Relaxed surfaces of ZrTeSe (P3m1)

Miller indices refer to the conventional cell with roughly a = 3.9 Å, c = 6.8 Å. A slab's termination, or an adsorbate's site, needn't be the most stable one. Unless it was free, the lattice is the bulk crystal's, which may come from another functional.

A (11-20) slab with H added as an adsorbate (1 H, 8 Se, 8 Te and 8 Zr atoms, net moment 1 μB), relaxed in r2SCAN with the first 15 atoms held:
25
Lattice="6.9845 0 0 0 13.5063 0 0 0 22.7979" pbc="T T F"
Te 0.975 11.16 5.659
Se 5.792 2.282 6.079
Zr 6.916 0.04 6.595
Te 1.67 7.881 8.039
Te 1.895 1.188 8.146
Zr 6.784 3.371 8.233
Zr 0.181 10.15 8.237
Se 5.578 5.587 8.275
Se 5.42 12.387 8.29
Zr 0.002 0 10.149
Se 5.517 2.251 10.149
Te 1.863 4.502 10.149
Zr 0.002 6.753 10.149
Se 5.517 9.004 10.149
Te 1.863 11.255 10.149
H 4.323 11.658 11.319
Se 5.438 5.556 12.026
Zr 0.187 3.427 12.068
Te 2.028 7.879 12.092
Zr 6.935 9.91 12.071
Se 5.434 12.278 12.076
Te 1.394 0.932 12.439
Zr 0.007 6.799 13.649
Se 6.029 9.058 14.354
Te 1.161 4.43 14.55

A (11-20) slab with H added as an adsorbate (1 H, 8 Se, 8 Te and 8 Zr atoms, net moment 1 μB), relaxed in r2SCAN with the first 15 atoms held:
25
Lattice="6.9845 0 0 0 13.5063 0 0 0 22.7979" pbc="T T F"
Te 0.975 11.16 5.659
Se 5.792 2.282 6.079
Zr 6.916 0.04 6.595
Te 1.67 7.881 8.039
Te 1.895 1.188 8.146
Zr 6.784 3.371 8.233
Zr 0.181 10.15 8.237
Se 5.578 5.587 8.275
Se 5.42 12.387 8.29
Zr 0.002 0 10.149
Se 5.517 2.251 10.149
Te 1.863 4.502 10.149
Zr 0.002 6.753 10.149
Se 5.517 9.004 10.149
Te 1.863 11.255 10.149
Se 5.271 12.15 11.915
Se 5.424 5.571 12.015
Zr 0.177 3.438 12.065
Te 2.032 7.863 12.099
Zr 6.947 9.897 12.057
Te 1.439 0.972 12.398
H 5.797 12.783 13.132
Zr 6.969 6.82 13.647
Se 6.043 9.097 14.355
Te 1.09 4.433 14.571

A (11-20) slab with H added as an adsorbate (1 H, 8 Se, 8 Te and 8 Zr atoms, net moment 1 μB), relaxed in r2SCAN with the first 15 atoms held:
25
Lattice="6.9845 0 0 0 13.5063 0 0 0 22.7979" pbc="T T F"
Te 0.975 11.16 5.659
Se 5.792 2.282 6.079
Zr 6.916 0.04 6.595
Te 1.67 7.881 8.039
Te 1.895 1.188 8.146
Zr 6.784 3.371 8.233
Zr 0.181 10.15 8.237
Se 5.578 5.587 8.275
Se 5.42 12.387 8.29
Zr 0.002 0 10.149
Se 5.517 2.251 10.149
Te 1.863 4.502 10.149
Zr 0.002 6.753 10.149
Se 5.517 9.004 10.149
Te 1.863 11.255 10.149
H 3.036 1.768 11.563
Zr 0.058 3.605 12.046
Se 5.279 5.677 11.989
Zr 6.779 10.12 12.056
Te 1.854 7.97 12.189
Se 5.745 12.481 12.167
Te 1.715 1.13 12.355
Zr 6.814 6.828 13.675
Se 5.702 9.077 14.184
Te 0.805 4.442 14.683

A (11-20) slab with H added as an adsorbate (1 H, 8 Se, 8 Te and 8 Zr atoms, net moment 1 μB), relaxed in r2SCAN with the first 15 atoms held:
25
Lattice="6.9845 0 0 0 13.5063 0 0 0 22.7979" pbc="T T F"
Te 0.975 11.16 5.659
Se 5.792 2.282 6.079
Zr 6.916 0.04 6.595
Te 1.67 7.881 8.039
Te 1.895 1.188 8.146
Zr 6.784 3.371 8.233
Zr 0.181 10.15 8.237
Se 5.578 5.587 8.275
Se 5.42 12.387 8.29
Zr 0.002 0 10.149
Se 5.517 2.251 10.149
Te 1.863 4.502 10.149
Zr 0.002 6.753 10.149
Se 5.517 9.004 10.149
Te 1.863 11.255 10.149
H 1.796 7.809 9.996
Se 5.346 5.56 11.92
Zr 0.166 3.404 12.047
Se 5.551 12.349 12.013
Te 1.978 8.013 12.148
Zr 6.774 10.148 12.065
Te 1.66 1.113 12.244
Zr 6.9 6.78 13.537
Se 5.766 9.003 14.154
Te 1.028 4.454 14.55

A (11-20) slab with H added as an adsorbate (1 H, 8 Se, 8 Te and 8 Zr atoms, net moment 1 μB), relaxed in HSE06+D4 with the first 15 atoms held:
25
Lattice="6.9845 0 0 0 13.5063 0 0 0 22.7979" pbc="T T F"
Te 0.975 11.16 5.659
Se 5.792 2.282 6.079
Zr 6.916 0.04 6.595
Te 1.67 7.881 8.039
Te 1.895 1.188 8.146
Zr 6.784 3.371 8.233
Zr 0.181 10.15 8.237
Se 5.578 5.587 8.275
Se 5.42 12.387 8.29
Zr 0.002 0 10.149
Se 5.517 2.251 10.149
Te 1.863 4.502 10.149
Zr 0.002 6.753 10.149
Se 5.517 9.004 10.149
Te 1.863 11.255 10.149
H 3.036 1.772 11.504
Zr 0.057 3.62 12.012
Se 5.282 5.681 11.962
Zr 6.81 10.129 12.015
Te 1.862 7.968 12.134
Se 5.749 12.48 12.144
Te 1.718 1.147 12.305
Zr 6.832 6.841 13.619
Se 5.72 9.08 14.121
Te 0.875 4.472 14.59

A (11-20) slab with H added as an adsorbate (1 H, 8 Se, 8 Te and 8 Zr atoms, net moment 1 μB), relaxed in HSE06+D4 with the first 15 atoms held:
25
Lattice="6.9845 0 0 0 13.5063 0 0 0 22.7979" pbc="T T F"
Te 0.975 11.16 5.659
Se 5.792 2.282 6.079
Zr 6.916 0.04 6.595
Te 1.67 7.881 8.039
Te 1.895 1.188 8.146
Zr 6.784 3.371 8.233
Zr 0.181 10.15 8.237
Se 5.578 5.587 8.275
Se 5.42 12.387 8.29
Zr 0.002 0 10.149
Se 5.517 2.251 10.149
Te 1.863 4.502 10.149
Zr 0.002 6.753 10.149
Se 5.517 9.004 10.149
Te 1.863 11.255 10.149
H 4.322 11.685 11.277
Zr 0.171 3.419 12.029
Se 5.439 5.567 11.998
Zr 6.945 9.922 12.034
Te 2.017 7.876 12.05
Se 5.433 12.278 12.054
Te 1.424 0.954 12.385
Zr 0.017 6.795 13.605
Se 6.026 9.048 14.287
Te 1.168 4.433 14.477

A (11-20) slab (8 Se, 8 Te and 8 Zr atoms), relaxed in HSE06+D4 with the first 15 atoms held:
24
Lattice="6.9845 0 0 0 13.5063 0 0 0 22.7979" pbc="T T F"
Te 0.975 11.16 5.659
Se 5.792 2.282 6.079
Zr 6.916 0.04 6.595
Te 1.67 7.881 8.039
Te 1.895 1.188 8.146
Zr 6.784 3.371 8.233
Zr 0.181 10.15 8.237
Se 5.578 5.587 8.275
Se 5.42 12.387 8.29
Zr 0.002 0 10.149
Se 5.517 2.251 10.149
Te 1.863 4.502 10.149
Zr 0.002 6.753 10.149
Se 5.517 9.004 10.149
Te 1.863 11.255 10.149
Zr 0.171 3.388 12.024
Se 5.427 5.639 11.987
Zr 6.805 10.124 12.037
Se 5.596 12.333 12.011
Te 1.894 7.93 12.115
Te 1.675 1.146 12.226
Zr 6.929 6.795 13.669
Se 5.8 9.024 14.166
Te 1.005 4.415 14.562
